Relaxed structures from a DFT study of gaseous ZnH(OH); name: hydrido(hydroxo)zinc

They can include metastable forms and fragments. An ion may have rearranged or come apart. Learned potentials proposed many of the starting structures.

The neutral form of ZnH(OH) (2 H, 1 O and 1 Zn atoms, singlet), relaxed in ωB97X-D3(BJ):
4
pbc="F F F"
Zn -0.19 0.1 -0.617
H -0.657 0.652 -1.947
O 0.362 -0.652 0.895
H 0.484 -0.1 1.669

The cation of ZnH(OH) (2 H, 1 O and 1 Zn atoms, charge +1, doublet), relaxed in ωB97X-D3(BJ):
4
pbc="F F F"
Zn -0.219 0.152 -0.755
H -0.757 0.696 -2.049
O 0.522 -0.615 0.949
H 0.453 -0.233 1.855

The anion of ZnH(OH) (2 H, 1 O and 1 Zn atoms, charge -1, doublet), relaxed in ωB97X-D3(BJ):
4
pbc="F F F"
Zn -0.221 0.588 -0.438
H -0.658 0.431 -1.985
O 0.346 -0.724 0.793
H 0.533 -0.296 1.631
